Relaxed structures from a DFT study of Ge (Fd-3m); in compression along [111]

They can include metastable forms, forms that only their symmetry keeps from distorting, and reference structures, such as a clean host or a free molecule. Many lattices were held, and may come from another functional.

The crystal (Ge), relaxed in r2SCAN with its compressive strain held at 0.8% and its other strains free:
{"group": "R-3m", "cell": {"a": 4.022, "c": 9.761}, "sites": [["Ge", "6c", 0, 0, 0.1254]]}

The crystal (Ge), relaxed in r2SCAN with its compressive strain held at 2% and its other strains free:
{"group": "R-3m", "cell": {"a": 4.03, "c": 9.643}, "sites": [["Ge", "6c", 0, 0, 0.1261]]}

The crystal (Ge), relaxed in r2SCAN with its compressive strain held at 4% and its other strains free:
{"group": "R-3m", "cell": {"a": 4.045, "c": 9.446}, "sites": [["Ge", "6c", 0, 0, 0.3727]]}

The crystal (Ge), relaxed in r2SCAN with its compressive strain held at 6% and its other strains free:
{"group": "R-3m", "cell": {"a": 4.062, "c": 9.249}, "sites": [["Ge", "6c", 0, 0, 0.1288]]}

The crystal (Ge), relaxed in r2SCAN with its compressive strain held at 8% and its other strains free:
{"group": "R-3m", "cell": {"a": 4.083, "c": 9.053}, "sites": [["Ge", "6c", 0, 0, 0.1307]]}

The crystal (Ge), relaxed in r2SCAN with its compressive strain held at 10% and its other strains free:
{"group": "R-3m", "cell": {"a": 4.108, "c": 8.856}, "sites": [["Ge", "6c", 0, 0, 0.1328]]}

The crystal (Ge), relaxed in r2SCAN with its compressive strain held at 12% and its other strains free:
{"group": "R-3m", "cell": {"a": 4.135, "c": 8.659}, "sites": [["Ge", "6c", 0, 0, 0.1352]]}

The crystal (Ge), relaxed in r2SCAN with its compressive strain held at 14% and its other strains free:
{"group": "R-3m", "cell": {"a": 4.166, "c": 8.462}, "sites": [["Ge", "6c", 0, 0, 0.3619]]}

The crystal (Ge), relaxed in r2SCAN with its compressive strain held at 16% and its other strains free:
{"group": "R-3m", "cell": {"a": 4.194, "c": 8.265}, "sites": [["Ge", "6c", 0, 0, 0.3586]]}

The crystal (Ge), relaxed in r2SCAN with its compressive strain held at 20% and its other strains free:
{"group": "R-3m", "cell": {"a": 4.282, "c": 7.872}, "sites": [["Ge", "6c", 0, 0, 0.1508]]}

The crystal (Ge), relaxed in r2SCAN with its compressive strain held at 19% and its other strains free:
{"group": "R-3m", "cell": {"a": 4.255, "c": 7.97}, "sites": [["Ge", "6c", 0, 0, 0.1478]]}

The crystal (Ge), relaxed in r2SCAN with its compressive strain held at 18% and its other strains free:
{"group": "R-3m", "cell": {"a": 4.231, "c": 8.069}, "sites": [["Ge", "6c", 0, 0, 0.1454]]}

The crystal (Ge), relaxed in r2SCAN with its compressive strain held at 17.41% and its other strains free:
{"group": "R-3m", "cell": {"a": 4.219, "c": 8.127}, "sites": [["Ge", "6c", 0, 0, 0.1442]]}

The crystal (Ge), relaxed in PBEsol with its compressive strain held at 0.8% and its other strains free:
{"group": "R-3m", "cell": {"a": 4.019, "c": 9.751}, "sites": [["Ge", "6c", 0, 0, 0.3746]]}

The crystal (Ge), relaxed in PBEsol with its compressive strain held at 2% and its other strains free:
{"group": "R-3m", "cell": {"a": 4.027, "c": 9.633}, "sites": [["Ge", "6c", 0, 0, 0.1262]]}

The crystal (Ge), relaxed in PBEsol with its compressive strain held at 4% and its other strains free:
{"group": "R-3m", "cell": {"a": 4.044, "c": 9.436}, "sites": [["Ge", "6c", 0, 0, 0.3725]]}

The crystal (Ge), relaxed in PBEsol with its compressive strain held at 6% and its other strains free:
{"group": "R-3m", "cell": {"a": 4.064, "c": 9.24}, "sites": [["Ge", "6c", 0, 0, 0.1291]]}

The crystal (Ge), relaxed in PBEsol with its compressive strain held at 8% and its other strains free:
{"group": "R-3m", "cell": {"a": 4.087, "c": 9.043}, "sites": [["Ge", "6c", 0, 0, 0.1312]]}

The crystal (Ge), relaxed in PBEsol with its compressive strain held at 10% and its other strains free:
{"group": "R-3m", "cell": {"a": 4.11, "c": 8.847}, "sites": [["Ge", "6c", 0, 0, 0.1333]]}

The crystal (Ge), relaxed in PBEsol with its compressive strain held at 12% and its other strains free:
{"group": "R-3m", "cell": {"a": 4.136, "c": 8.65}, "sites": [["Ge", "6c", 0, 0, 0.136]]}

The crystal (Ge), relaxed in PBEsol with its compressive strain held at 14% and its other strains free:
{"group": "R-3m", "cell": {"a": 4.168, "c": 8.453}, "sites": [["Ge", "6c", 0, 0, 0.1394]]}

The crystal (Ge), relaxed in PBEsol with its compressive strain held at 18% and its other strains free:
{"group": "R-3m", "cell": {"a": 4.246, "c": 8.06}, "sites": [["Ge", "6c", 0, 0, 0.1485]]}

The crystal (Ge), relaxed in PBEsol with its compressive strain held at 16% and its other strains free:
{"group": "R-3m", "cell": {"a": 4.202, "c": 8.257}, "sites": [["Ge", "6c", 0, 0, 0.3567]]}

The crystal (Ge), relaxed in PBEsol with its compressive strain held at 17.5% and its other strains free:
{"group": "R-3m", "cell": {"a": 4.232, "c": 8.109}, "sites": [["Ge", "6c", 0, 0, 0.1467]]}

The crystal (Ge), relaxed in PBEsol with its compressive strain held at 16.54% and its other strains free:
{"group": "R-3m", "cell": {"a": 4.212, "c": 8.204}, "sites": [["Ge", "6c", 0, 0, 0.1444]]}

The crystal (Ge), relaxed in PBEsol with its compressive strain held at 17% and its other strains free:
{"group": "R-3m", "cell": {"a": 4.222, "c": 8.159}, "sites": [["Ge", "6c", 0, 0, 0.3543]]}

The crystal (Ge), relaxed in PBEsol with its compressive strain held at 15% and its other strains free:
{"group": "R-3m", "cell": {"a": 4.183, "c": 8.355}, "sites": [["Ge", "6c", 0, 0, 0.1411]]}

The crystal (Ge), relaxed in RPBE with its compressive strain held at 0.8% and its other strains free:
{"group": "R-3m", "cell": {"a": 4.117, "c": 9.996}, "sites": [["Ge", "6c", 0, 0, 0.3746]]}

The crystal (Ge), relaxed in RPBE with its compressive strain held at 2% and its other strains free:
{"group": "R-3m", "cell": {"a": 4.125, "c": 9.876}, "sites": [["Ge", "6c", 0, 0, 0.126]]}

The crystal (Ge), relaxed in RPBE with its compressive strain held at 4% and its other strains free:
{"group": "R-3m", "cell": {"a": 4.141, "c": 9.674}, "sites": [["Ge", "6c", 0, 0, 0.3727]]}

The crystal (Ge), relaxed in RPBE with its compressive strain held at 6% and its other strains free:
{"group": "R-3m", "cell": {"a": 4.159, "c": 9.472}, "sites": [["Ge", "6c", 0, 0, 0.1288]]}

The crystal (Ge), relaxed in RPBE with its compressive strain held at 8% and its other strains free:
{"group": "R-3m", "cell": {"a": 4.181, "c": 9.271}, "sites": [["Ge", "6c", 0, 0, 0.1306]]}

The crystal (Ge), relaxed in RPBE with its compressive strain held at 10% and its other strains free:
{"group": "R-3m", "cell": {"a": 4.203, "c": 9.069}, "sites": [["Ge", "6c", 0, 0, 0.1326]]}

The crystal (Ge), relaxed in RPBE with its compressive strain held at 12% and its other strains free:
{"group": "R-3m", "cell": {"a": 4.23, "c": 8.868}, "sites": [["Ge", "6c", 0, 0, 0.1349]]}

The crystal (Ge), relaxed in RPBE with its compressive strain held at 14% and its other strains free:
{"group": "R-3m", "cell": {"a": 4.263, "c": 8.666}, "sites": [["Ge", "6c", 0, 0, 0.1378]]}

The crystal (Ge), relaxed in RPBE with its compressive strain held at 18% and its other strains free:
{"group": "R-3m", "cell": {"a": 4.34, "c": 8.263}, "sites": [["Ge", "6c", 0, 0, 0.1457]]}

The crystal (Ge), relaxed in RPBE with its compressive strain held at 16% and its other strains free:
{"group": "R-3m", "cell": {"a": 4.298, "c": 8.465}, "sites": [["Ge", "6c", 0, 0, 0.1413]]}
